Relaxed structures from a DFT study of the Σ3 (10-10) twin boundary in corundum Al2O3

They can include metastable forms and reference structures, such as a clean host or a free molecule. Learned potentials proposed many of the starting structures, and made any amorphous part.

One form of the boundary (88 Al and 132 O atoms), relaxed in r2SCAN:
220
Lattice="4.7595 0 0 0 12.9954 0 0 4.3317 30.3154" pbc="T T T"
Al 4.758 1.924 0
O 3.3 3.249 0
Al 4.758 4.574 0
Al 0.002 8.421 0
O 1.46 9.747 0
Al 0.002 11.072 0
O 1.65 5.415 0.109
O 3.11 11.912 0.109
O 0.727 3.248 1.263
O 4.033 9.746 1.263
Al 2.38 0.241 1.374
Al 2.377 4.09 1.372
O 3.836 5.415 1.375
Al 2.379 6.739 1.374
Al 2.382 10.587 1.372
O 0.923 11.913 1.375
O 4.03 1.083 1.485
O 0.729 7.581 1.485
O 1.647 5.414 2.633
O 3.113 11.912 2.633
Al 4.755 2.408 2.749
Al 0.005 8.906 2.749
O 1.457 1.081 2.752
Al 4.758 6.256 2.751
O 3.302 7.579 2.752
Al 0.002 12.754 2.751
O 3.104 3.249 2.857
O 1.656 9.747 2.857
O 4.026 1.084 4.01
O 0.733 7.581 4.01
Al 2.376 1.924 4.121
O 0.914 3.245 4.125
Al 2.373 4.574 4.116
Al 2.384 8.421 4.121
O 3.845 9.743 4.125
Al 2.386 11.072 4.116
O 4.022 5.42 4.239
O 0.738 11.918 4.239
O 3.099 3.26 5.377
O 1.66 9.757 5.377
Al 4.753 4.096 5.506
O 1.449 5.414 5.477
Al 0.006 6.738 5.502
Al 0.007 10.594 5.506
O 3.31 11.912 5.477
Al 4.754 13.236 5.502
O 1.641 1.087 5.632
O 3.118 7.585 5.632
O 3.817 1.089 6.845
Al 2.361 2.428 6.84
O 4.025 5.422 6.786
O 0.942 7.587 6.845
Al 2.399 8.926 6.84
O 0.734 11.92 6.786
Al 2.362 6.249 6.859
Al 2.397 12.746 6.859
O 0.707 3.242 6.984
O 4.053 9.739 6.984
Al 4.694 1.903 8.266
O 3.281 3.162 8.266
Al 0.06 4.57 8.266
O 1.647 5.439 8.266
O 3.137 7.653 8.266
Al 0.066 8.401 8.266
O 1.478 9.66 8.266
Al 4.699 11.068 8.266
O 3.113 11.936 8.266
O 1.623 14.151 8.266
O 0.707 3.242 9.548
O 4.053 9.739 9.548
Al 2.361 2.428 9.692
O 4.025 5.422 9.746
Al 2.362 6.249 9.673
O 0.942 7.587 9.687
Al 2.399 8.926 9.692
O 0.734 11.92 9.746
Al 2.397 12.746 9.673
O 3.818 14.084 9.687
O 3.118 7.585 10.9
O 1.641 14.082 10.9
Al 4.753 4.096 11.026
Al 0.005 6.738 11.03
Al 0.007 10.594 11.026
Al 4.754 13.236 11.03
O 1.449 5.414 11.054
O 3.31 11.912 11.054
O 3.099 3.26 11.155
O 1.66 9.757 11.155
O 4.021 5.42 12.293
O 0.738 11.918 12.293
Al 2.376 1.924 12.411
O 0.914 3.245 12.407
Al 2.373 4.574 12.415
Al 2.383 8.422 12.411
O 3.845 9.743 12.407
Al 2.387 11.072 12.415
O 0.732 7.582 12.522
O 4.027 14.079 12.522
O 3.104 3.249 13.675
O 1.656 9.747 13.675
Al 4.755 2.408 13.783
Al 4.756 6.256 13.781
O 3.301 7.578 13.78
Al 0.005 8.906 13.783
Al 0.003 12.753 13.781
O 1.458 14.076 13.78
O 1.646 5.414 13.898
O 3.114 11.912 13.898
O 0.727 7.582 15.047
O 4.033 14.079 15.047
Al 2.376 4.09 15.16
O 3.835 5.415 15.158
Al 2.376 6.739 15.155
Al 2.383 10.588 15.16
O 0.925 11.912 15.158
Al 2.383 13.237 15.155
O 0.727 3.248 15.269
O 4.033 9.745 15.269
O 1.646 5.415 16.418
O 3.114 11.913 16.418
O 3.301 3.251 16.536
Al 4.756 4.574 16.535
Al 4.755 8.421 16.532
O 1.458 9.749 16.536
Al 0.003 11.072 16.535
Al 0.005 14.919 16.532
O 3.104 7.58 16.64
O 1.656 14.078 16.64
O 0.732 3.248 17.794
O 4.027 9.745 17.794
Al 2.373 6.255 17.9
O 0.914 7.584 17.908
Al 2.376 8.906 17.905
Al 2.387 12.753 17.9
O 3.845 14.082 17.908
Al 2.383 15.403 17.905
O 4.021 5.409 18.022
O 0.738 11.907 18.022
O 3.099 7.57 19.16
O 1.66 14.068 19.16
Al 0.005 4.091 19.285
O 1.449 5.415 19.261
Al 4.753 6.734 19.29
Al 4.754 10.589 19.285
O 3.31 11.913 19.261
Al 0.007 13.231 19.29
O 3.118 3.245 19.415
O 1.641 9.743 19.415
O 0.942 3.243 20.628
Al 2.362 4.581 20.643
O 4.025 5.407 20.569
Al 2.361 8.402 20.623
O 3.818 9.741 20.628
Al 2.397 11.078 20.643
O 0.734 11.905 20.569
Al 2.399 14.899 20.623
O 0.707 7.588 20.768
O 4.053 14.085 20.768
O 3.137 3.176 22.049
O 1.647 5.391 22.049
Al 0.06 6.26 22.049
O 3.281 7.667 22.049
Al 4.694 8.926 22.05
O 1.623 9.674 22.049
O 3.113 11.889 22.049
Al 4.699 12.757 22.049
O 1.478 14.165 22.049
Al 0.066 15.424 22.05
O 0.707 7.588 23.331
O 4.053 14.085 23.331
Al 2.362 4.581 23.456
O 4.025 5.407 23.53
Al 2.361 8.402 23.476
O 3.817 9.741 23.471
Al 2.397 11.078 23.456
O 0.734 11.905 23.53
Al 2.399 14.899 23.476
O 0.942 16.238 23.471
O 1.641 9.742 24.684
O 3.118 16.24 24.684
Al 0.006 4.091 24.813
O 1.449 5.415 24.838
Al 4.753 6.734 24.809
Al 4.754 10.589 24.813
O 3.31 11.913 24.838
Al 0.007 13.231 24.809
O 3.099 7.57 24.938
O 1.66 14.067 24.938
O 4.022 5.409 26.077
O 0.738 11.907 26.077
Al 2.373 6.255 26.199
O 0.914 7.584 26.191
Al 2.376 8.906 26.194
Al 2.386 12.753 26.199
O 3.845 14.082 26.191
Al 2.384 15.403 26.194
O 4.026 9.746 26.305
O 0.733 16.243 26.305
O 3.104 7.58 27.458
O 1.656 14.078 27.458
Al 4.758 4.574 27.564
Al 4.755 8.421 27.566
O 1.457 9.748 27.564
Al 0.002 11.071 27.564
Al 0.005 14.919 27.566
O 3.302 16.246 27.564
O 1.647 5.416 27.683
O 3.113 11.913 27.683
O 4.03 9.746 28.83
O 0.729 16.244 28.83
O 3.836 5.415 28.94
Al 2.377 6.74 28.943
Al 2.38 10.588 28.941
O 0.923 11.912 28.94
Al 2.382 13.237 28.943
Al 2.379 17.086 28.941
O 0.727 7.581 29.052
O 4.033 14.079 29.052
O 1.65 5.415 30.206
O 3.11 11.913 30.206

One form of the boundary (176 Al and 264 O atoms), relaxed in r2SCAN:
440
Lattice="9.519 0 0 0 12.9954 0 -4.7593 4.3638 30.2958" pbc="T T T"
O 0.46 5.414 0.575
O 5.219 5.414 0.573
O 1.921 11.912 0.579
O 6.678 11.912 0.569
O 0.266 1.083 0.687
O 5.028 1.08 0.689
Al 3.566 2.407 0.689
Al 8.327 2.409 0.688
Al 3.569 6.256 0.685
Al 8.33 6.256 0.695
O 2.112 7.58 0.683
O 6.872 7.578 0.693
Al 3.573 8.906 0.689
Al 8.332 8.905 0.687
Al 3.57 12.754 0.695
Al 8.329 12.753 0.685
O 1.916 3.248 0.796
O 6.677 3.251 0.797
O 0.464 9.744 0.796
O 5.221 9.75 0.797
O 7.596 1.086 1.945
O 4.302 7.585 1.946
O 2.839 1.082 1.956
O 9.061 7.579 1.954
Al 1.187 1.924 2.06
Al 5.946 1.926 2.057
O -0.272 3.25 2.063
O 4.491 3.243 2.06
Al 1.187 4.572 2.06
Al 5.952 4.577 2.056
Al 1.192 8.42 2.057
Al 5.952 8.425 2.059
O 2.652 9.746 2.063
O 7.408 9.742 2.06
Al 1.192 11.069 2.061
Al 5.947 11.075 2.055
O 2.835 5.414 2.166
O 7.603 5.421 2.187
O 4.297 11.919 2.186
O 9.063 11.912 2.167
O 1.913 3.245 3.318
O 6.678 3.263 3.319
O 0.466 9.742 3.318
O 5.221 9.761 3.319
Al 3.564 4.089 3.431
Al 8.335 4.091 3.446
O 0.268 5.409 3.443
O 5.027 5.422 3.408
Al 3.573 6.742 3.433
Al 3.564 10.588 3.446
Al 8.334 10.587 3.431
O 2.112 11.907 3.444
O 6.872 11.92 3.407
Al 8.326 13.239 3.432
O 0.456 1.08 3.545
Al 8.345 6.745 3.453
O 1.923 7.578 3.544
Al 3.554 13.243 3.454
O 5.21 1.09 3.57
O 6.689 7.588 3.571
O 2.856 5.405 4.693
O 7.59 5.437 4.731
O -0.476 11.903 4.694
O 4.309 11.935 4.731
O 2.628 1.073 4.822
O 7.399 1.102 4.783
Al 1.176 2.396 4.797
Al 5.946 2.423 4.783
Al 1.208 6.239 4.815
Al 5.924 6.277 4.78
O -0.249 7.571 4.822
O 4.5 7.599 4.783
Al 1.204 8.893 4.796
Al 5.952 8.921 4.784
Al 1.171 12.736 4.815
Al 5.974 12.775 4.78
O 4.299 3.244 4.911
O -0.469 3.25 4.934
O 2.849 9.748 4.934
O 7.6 9.741 4.911
O 0.421 1.052 6.083
Al 3.693 4.563 6.15
O 1.959 7.55 6.083
Al 8.206 11.061 6.149
O 5.216 1.182 6.21
Al 8.331 1.911 6.222
O 2.108 3.226 6.16
O 6.87 3.171 6.208
Al 8.271 4.578 6.207
O 5.229 5.458 6.191
O 6.683 7.68 6.21
Al 3.568 8.409 6.222
O 0.272 9.724 6.16
O 5.029 9.669 6.208
Al 3.628 11.076 6.207
O 6.67 11.955 6.191
Al 3.487 1.924 6.262
O 0.501 5.387 6.301
Al 8.412 8.421 6.261
O 1.879 11.885 6.301
O -0.484 3.321 7.462
O 4.305 3.262 7.479
Al 1.199 4.047 7.493
Al 1.173 6.697 7.54
O 2.864 9.819 7.462
O 7.594 9.76 7.478
Al 1.181 10.544 7.493
Al 1.207 13.195 7.54
Al 5.944 2.425 7.624
O 2.727 5.313 7.616
Al 5.907 6.276 7.605
O -0.385 7.541 7.619
O 4.462 7.579 7.624
Al 5.954 8.923 7.625
O -0.347 11.811 7.616
Al 5.991 12.774 7.605
O 2.766 14.038 7.62
O 7.436 14.077 7.624
O 7.538 5.416 7.695
O 4.361 11.913 7.695
O 6.647 7.589 8.842
O 5.252 14.086 8.842
O 0.319 5.344 8.897
Al -1.224 6.736 8.949
O 1.987 7.52 8.892
O 2.062 11.842 8.897
Al 3.604 13.233 8.949
O 0.393 14.018 8.892
Al -1.223 4.091 8.978
Al 3.604 4.085 8.981
O 4.999 5.42 8.979
Al 3.577 6.749 9.025
Al -1.224 10.583 8.981
Al 3.603 10.589 8.978
O 6.9 11.918 8.979
Al -1.197 13.247 9.024
O 1.918 3.342 9.056
O 6.664 3.263 9.093
O 0.462 9.84 9.056
O 5.234 9.761 9.093
Al 1.171 1.945 10.214
O 2.872 5.417 10.246
O 7.605 5.43 10.217
Al 1.209 8.442 10.214
O -0.492 11.915 10.245
O 4.294 11.928 10.218
O 4.497 3.244 10.349
O -0.276 3.265 10.33
O 7.402 9.742 10.348
O 2.656 9.762 10.331
Al 5.946 1.936 10.36
Al 1.213 4.597 10.366
Al 5.946 4.586 10.359
O -0.451 7.588 10.419
Al 5.952 8.434 10.36
Al 1.167 11.095 10.366
Al 5.953 11.083 10.359
O 2.831 14.085 10.42
O 4.319 7.595 10.478
O 7.58 14.093 10.477
O 1.914 3.27 11.591
O 6.683 3.266 11.608
O 0.466 9.768 11.59
O 5.215 9.764 11.609
Al -1.171 2.42 11.712
Al 3.543 2.417 11.711
Al -1.183 6.277 11.709
Al 3.572 6.277 11.73
O 2.113 7.604 11.698
O 6.882 7.587 11.712
Al -1.163 8.915 11.71
Al 3.551 8.917 11.714
Al -1.193 12.775 11.729
Al 3.563 12.774 11.711
O 0.267 14.102 11.697
O 5.017 14.084 11.713
O 0.462 5.437 11.82
O 5.225 5.428 11.832
O 1.918 11.935 11.82
O 6.674 11.927 11.832
O -0.456 7.6 12.968
O 4.302 7.594 12.987
O -1.921 14.092 12.985
O 2.836 14.098 12.97
Al 1.193 4.105 13.088
Al 5.949 4.101 13.093
O 2.648 5.431 13.092
O 7.413 5.432 13.084
Al 1.197 6.769 13.073
Al 5.955 6.752 13.091
Al 1.19 10.603 13.087
Al 5.947 10.599 13.095
O -0.268 11.93 13.089
O 4.485 11.928 13.087
Al 5.944 13.25 13.092
Al 1.182 13.267 13.073
O -0.458 3.267 13.199
O 4.295 3.261 13.196
O -1.917 9.76 13.194
O 2.84 9.764 13.201
O 0.463 5.433 14.345
O 1.918 11.931 14.345
O 5.223 5.427 14.353
O 6.675 11.925 14.352
O 2.112 3.264 14.463
O 6.873 3.265 14.462
Al -1.186 4.592 14.457
Al 3.57 4.588 14.468
Al -1.19 8.439 14.457
Al 3.571 8.439 14.464
O 0.267 9.763 14.458
O 5.027 9.762 14.467
Al -1.19 11.087 14.459
Al 3.566 11.089 14.466
Al -1.19 14.937 14.462
Al 3.569 14.936 14.459
O 1.92 7.598 14.569
O 6.681 7.596 14.573
O 0.461 14.097 14.57
O 5.218 14.093 14.573
O -0.458 3.266 15.723
O 4.299 3.262 15.726
O -1.921 9.763 15.723
O 2.84 9.761 15.726
Al 1.19 2.423 15.837
Al 5.95 2.422 15.834
Al 1.194 6.27 15.83
Al 5.95 6.272 15.837
O -0.267 7.597 15.829
O 4.493 7.596 15.838
Al 1.189 8.92 15.831
Al 5.95 8.92 15.839
Al 1.19 12.771 15.828
Al 5.946 12.767 15.838
O -2.113 14.094 15.834
O 2.648 14.095 15.833
O -1.915 5.434 15.943
O -0.464 11.932 15.943
O 2.842 5.429 15.95
O 4.297 11.926 15.951
O 1.92 7.595 17.094
O 6.676 7.6 17.101
O 0.464 14.098 17.099
O 5.218 14.092 17.096
Al -1.184 4.11 17.204
Al 3.577 4.092 17.223
O 0.274 5.431 17.209
O 5.027 5.429 17.207
Al -1.188 6.76 17.201
Al 3.57 6.756 17.209
Al -1.195 10.607 17.204
Al 3.562 10.59 17.222
O -2.653 11.927 17.212
O 2.111 11.928 17.204
Al -1.189 13.258 17.202
Al 3.567 13.254 17.208
O 1.924 3.261 17.326
O 6.681 3.267 17.311
O 0.458 9.765 17.309
O 5.216 9.759 17.328
O -1.914 5.433 18.464
O 2.842 5.425 18.476
O -0.465 11.931 18.464
O 4.297 11.922 18.476
O -0.257 3.275 18.583
O 4.492 3.257 18.599
Al 1.197 4.585 18.585
Al 5.953 4.584 18.567
Al 1.209 8.442 18.582
Al 5.923 8.444 18.586
O -2.122 9.772 18.583
O 2.647 9.755 18.598
Al 1.187 11.083 18.566
Al 5.942 11.082 18.587
Al 1.216 14.942 18.585
Al 5.931 14.94 18.584
O -0.456 7.595 18.687
O 4.294 7.591 18.705
O -1.923 14.093 18.688
O 2.845 14.089 18.705
O -2.82 3.266 19.819
O 0.44 9.764 19.818
O 1.929 3.274 19.876
Al -1.193 6.276 19.937
Al 3.593 6.264 19.93
O -2.643 7.617 19.948
Al -1.192 8.926 19.936
O 5.211 9.771 19.876
Al -1.186 12.774 19.937
Al 3.546 12.762 19.93
O 0.263 14.115 19.947
Al -1.187 15.424 19.936
O 2.104 7.597 19.965
O 1.888 11.942 20.05
O 5.035 14.094 19.965
O 0.466 5.431 20.078
O 5.252 5.444 20.05
Al 3.551 8.917 20.081
O -2.845 11.929 20.079
Al 3.588 15.415 20.082
O 4.297 7.52 21.24
O -0.475 7.598 21.203
O 2.842 14.017 21.239
O -1.905 14.096 21.203
Al 1.156 4.126 21.346
Al 5.957 4.113 21.272
O -2.14 5.442 21.317
Al 1.157 6.77 21.317
Al 5.984 6.776 21.315
Al 1.183 10.61 21.271
Al 5.984 10.623 21.347
O -0.239 11.939 21.316
Al 1.156 13.274 21.315
Al 5.983 13.268 21.318
O 4.366 3.341 21.404
O 2.698 5.517 21.399
O 2.773 9.839 21.404
O 4.441 12.015 21.399
O -0.492 3.273 21.454
O -1.887 9.771 21.454
O 0.399 5.446 22.6
O -2.778 11.943 22.601
O -2.677 3.283 22.672
O 1.994 3.321 22.676
Al -1.232 4.585 22.691
O 5.107 5.548 22.68
Al -1.195 8.436 22.671
O 0.297 9.78 22.671
O 5.145 9.819 22.677
Al -1.147 11.083 22.691
O 2.033 12.046 22.68
Al -1.185 14.934 22.672
Al 3.553 4.164 22.756
Al 3.579 6.815 22.803
O 1.896 7.54 22.833
O -2.834 7.599 22.817
Al 3.586 10.662 22.756
Al 3.561 13.312 22.803
O 5.244 14.038 22.834
O 0.455 14.097 22.817
O 2.881 5.475 23.995
Al -3.652 8.938 24.035
O 4.259 11.972 23.995
Al 1.273 15.436 24.034
O -1.91 5.404 24.105
Al -3.446 6.299 24.146
Al 1.132 6.283 24.089
O 4.488 7.635 24.136
O -0.269 7.691 24.088
Al 1.192 8.951 24.074
O -1.923 9.68 24.086
O -0.469 11.902 24.104
Al -3.511 12.781 24.089
Al 1.067 12.796 24.146
O 2.651 14.133 24.136
O -2.11 14.188 24.088
Al -3.571 15.448 24.074
O -0.456 16.177 24.086
O 2.801 9.81 24.213
O 4.339 16.307 24.213
O -2.84 7.618 25.385
O 1.91 7.612 25.362
O 0.461 14.116 25.385
O 5.229 14.109 25.362
Al -1.215 4.585 25.516
Al 3.588 4.623 25.48
Al -1.193 8.438 25.512
Al 3.556 8.466 25.5
O 0.26 9.76 25.513
O 5.008 9.789 25.474
Al -1.165 11.083 25.515
Al 3.551 11.121 25.481
Al -1.187 14.936 25.513
Al 3.584 14.963 25.499
O -2.639 16.258 25.513
O 2.131 16.286 25.474
O 0.451 5.424 25.565
O 5.236 5.457 25.602
O -2.83 11.922 25.565
O 1.904 11.954 25.602
O -1.929 9.772 26.725
O -0.45 16.269 26.726
Al 1.206 4.116 26.842
O 2.837 9.782 26.752
Al -3.585 10.614 26.843
O 4.303 16.279 26.751
Al -3.566 4.12 26.864
O -2.112 5.44 26.889
O 2.648 5.452 26.852
Al -3.575 6.773 26.864
Al 1.196 6.771 26.85
Al 1.187 10.617 26.863
O -0.267 11.938 26.888
O 4.491 11.95 26.853
Al -3.575 13.269 26.85
Al 1.195 13.27 26.864
O -0.461 7.598 26.976
O 4.294 7.617 26.978
O -1.919 14.096 26.977
O 2.846 14.114 26.978
O -4.303 5.447 28.129
O 0.463 5.441 28.109
O -2.843 11.939 28.109
O 1.924 11.945 28.13
Al -1.187 6.284 28.241
Al 3.568 6.29 28.235
O -2.648 7.618 28.236
O 2.108 7.613 28.233
Al -1.193 8.935 28.237
Al 3.567 8.939 28.238
Al -1.193 12.782 28.24
Al 3.572 12.787 28.236
O 0.269 14.116 28.235
O 5.031 14.11 28.233
Al -1.187 15.433 28.239
Al 3.572 15.436 28.236
O -4.301 9.78 28.342
O 0.457 9.775 28.349
O 1.921 16.277 28.34
O -2.836 16.273 28.351
O -0.462 7.609 29.499
O 4.296 7.615 29.5
O -1.917 14.108 29.499
O 2.843 14.111 29.5
Al -3.569 4.606 29.611
Al 1.19 4.605 29.601
Al -3.572 8.454 29.609
Al 1.187 8.454 29.607
O -2.112 9.781 29.603
O 2.648 9.779 29.613
Al -3.57 11.103 29.601
Al 1.191 11.103 29.61
Al -3.567 14.951 29.608
Al 1.194 14.953 29.607
O -0.268 16.279 29.607
O 4.494 16.276 29.609
O -1.918 5.447 29.727
O 2.838 5.447 29.717
O -0.459 11.945 29.723
O 4.3 11.945 29.721

One form of the boundary (88 Al and 132 O atoms), relaxed in r2SCAN:
220
Lattice="4.7595 0 0 0 12.9954 0 0 4.3311 30.2978" pbc="T T T"
O 0.462 5.415 0.576
O 1.918 11.913 0.576
O 0.268 1.082 0.686
Al 3.57 2.406 0.686
Al 3.57 6.255 0.689
O 2.112 7.58 0.686
Al 3.57 8.904 0.686
Al 3.569 12.753 0.689
O 1.92 3.249 0.797
O 0.459 9.747 0.797
O 2.838 1.084 1.949
O 4.301 7.582 1.949
Al 1.189 1.926 2.059
O 4.494 3.248 2.059
Al 1.195 4.574 2.061
Al 1.191 8.423 2.059
O 2.646 9.745 2.059
Al 1.185 11.072 2.061
O 2.845 5.414 2.175
O 4.294 11.912 2.175
O 1.921 3.248 3.323
O 0.459 9.746 3.323
Al 3.574 4.084 3.431
O 0.275 5.416 3.435
Al 3.582 6.749 3.443
Al 3.565 10.582 3.431
O 2.105 11.913 3.435
Al 3.557 13.247 3.443
O 0.455 1.084 3.543
O 1.925 7.581 3.543
O 2.849 5.42 4.697
O 4.29 11.918 4.697
O 2.64 1.082 4.819
Al 1.189 2.395 4.807
Al 1.2 6.267 4.798
O 4.499 7.58 4.819
Al 1.191 8.893 4.807
Al 1.18 12.765 4.798
O 4.306 3.254 4.926
O 2.833 9.752 4.926
O 0.442 1.075 6.08
Al 3.595 4.579 6.143
O 1.938 7.573 6.08
Al 3.544 11.077 6.143
O 2.12 3.23 6.173
O 0.26 9.728 6.173
Al 3.558 1.923 6.277
O 0.505 5.397 6.288
Al 3.582 8.421 6.277
O 1.875 11.894 6.288
O 4.291 3.325 7.459
Al 1.203 4.051 7.508
Al 1.151 6.72 7.522
O 2.848 9.823 7.459
Al 1.177 10.548 7.508
Al 1.228 13.217 7.522
O 2.67 5.318 7.623
O 4.314 7.498 7.612
O 4.47 11.815 7.623
O 2.825 13.995 7.612
O 0.29 5.317 8.9
O 1.934 7.498 8.911
O 2.09 11.815 8.9
O 0.445 13.996 8.911
Al 3.583 4.05 9.015
Al 3.531 6.72 9.001
Al 3.556 10.548 9.015
Al 3.608 13.217 9.001
O 1.912 3.325 9.064
O 0.468 9.823 9.064
Al 1.178 1.923 10.247
O 2.885 5.397 10.235
Al 1.202 8.42 10.247
O 4.254 11.894 10.235
O 4.5 3.23 10.35
Al 1.216 4.579 10.38
O 4.318 7.573 10.443
O 2.64 9.728 10.35
Al 1.164 11.077 10.38
O 2.821 14.071 10.443
O 1.927 3.254 11.597
O 0.453 9.752 11.597
Al 3.569 2.395 11.716
Al 3.581 6.267 11.725
O 2.12 7.58 11.704
Al 3.57 8.893 11.716
Al 3.559 12.764 11.725
O 0.26 14.077 11.704
O 0.47 5.42 11.826
O 1.91 11.918 11.826
O 4.305 7.581 12.979
O 2.834 14.079 12.979
Al 1.196 4.084 13.093
O 2.656 5.415 13.089
Al 1.203 6.749 13.08
Al 1.184 10.582 13.093
O 4.483 11.913 13.089
Al 1.177 13.246 13.08
O 4.301 3.248 13.2
O 2.838 9.745 13.2
O 0.468 5.414 14.348
O 1.912 11.912 14.348
O 2.115 3.248 14.464
Al 3.576 4.575 14.464
Al 3.57 8.424 14.462
O 0.265 9.745 14.464
Al 3.563 11.072 14.464
Al 3.569 14.922 14.462
O 1.923 7.581 14.572
O 0.457 14.079 14.572
O 4.303 3.248 15.725
O 2.837 9.746 15.725
Al 1.191 2.405 15.836
Al 1.197 6.254 15.833
O 4.495 7.581 15.834
Al 1.189 8.903 15.836
Al 1.183 12.752 15.833
O 2.644 14.079 15.834
O 2.847 5.415 15.949
O 4.292 11.913 15.949
O 1.922 7.581 17.098
O 0.458 14.079 17.098
Al 3.582 4.08 17.218
O 0.276 5.414 17.209
Al 3.575 6.745 17.205
Al 3.557 10.578 17.218
O 2.104 11.911 17.209
Al 3.564 13.242 17.205
O 1.925 3.247 17.319
O 0.454 9.745 17.319
O 2.85 5.409 18.472
O 4.289 11.907 18.472
O 4.5 3.249 18.594
Al 1.201 4.562 18.573
Al 1.19 8.434 18.582
O 2.64 9.747 18.594
Al 1.179 11.06 18.573
Al 1.19 14.932 18.582
O 4.307 7.575 18.701
O 2.832 14.072 18.701
O 1.938 3.256 19.855
Al 3.595 6.25 19.918
O 2.12 7.599 19.948
O 0.442 9.753 19.855
Al 3.544 12.748 19.918
O 0.26 14.096 19.948
O 0.505 5.432 20.063
Al 3.558 8.906 20.051
O 1.875 11.93 20.063
Al 3.582 15.404 20.051
O 4.291 7.504 21.233
O 2.848 14.002 21.233
Al 1.151 4.109 21.297
Al 1.203 6.778 21.283
Al 1.228 10.607 21.297
Al 1.176 13.276 21.283
O 4.314 3.331 21.387
O 2.67 5.511 21.397
O 2.825 9.829 21.387
O 4.469 12.009 21.397
O 1.934 3.331 22.686
O 0.29 5.511 22.675
O 0.445 9.829 22.686
O 2.09 12.009 22.675
Al 3.531 4.109 22.775
Al 3.583 6.778 22.789
O 1.911 7.504 22.839
Al 3.608 10.607 22.775
Al 3.556 13.276 22.789
O 0.469 14.001 22.839
O 2.884 5.432 24.01
Al 1.178 8.906 24.021
O 4.255 11.93 24.01
Al 1.202 15.404 24.021
O 4.499 7.599 24.125
O 2.64 14.096 24.125
Al 1.215 6.25 24.155
O 2.822 9.753 24.218
Al 1.165 12.747 24.155
O 4.318 16.251 24.218
O 1.927 7.575 25.371
O 0.453 14.072 25.371
Al 3.58 4.562 25.5
Al 3.569 8.434 25.49
O 0.26 9.747 25.479
Al 3.559 11.059 25.5
Al 3.57 14.932 25.49
O 2.119 16.244 25.479
O 0.469 5.409 25.601
O 1.91 11.906 25.601
O 2.835 9.745 26.754
O 4.305 16.243 26.754
Al 1.202 4.08 26.855
O 2.654 5.413 26.863
Al 1.194 6.745 26.867
Al 1.178 10.577 26.855
O 4.485 11.911 26.863
Al 1.185 13.242 26.867
O 4.301 7.581 26.975
O 2.839 14.079 26.975
O 0.465 5.415 28.123
O 1.914 11.912 28.123
Al 3.575 6.254 28.236
O 2.114 7.581 28.239
Al 3.569 8.903 28.239
Al 3.565 12.752 28.236
O 0.266 14.079 28.239
Al 3.57 15.401 28.239
O 0.459 9.745 28.349
O 1.921 16.243 28.349
O 4.3 7.579 29.5
O 2.839 14.077 29.5
Al 1.19 4.574 29.608
Al 1.19 8.422 29.612
O 2.648 9.746 29.611
Al 1.19 11.071 29.608
Al 1.19 14.92 29.612
O 4.491 16.244 29.611
O 2.842 5.414 29.721
O 4.298 11.912 29.721
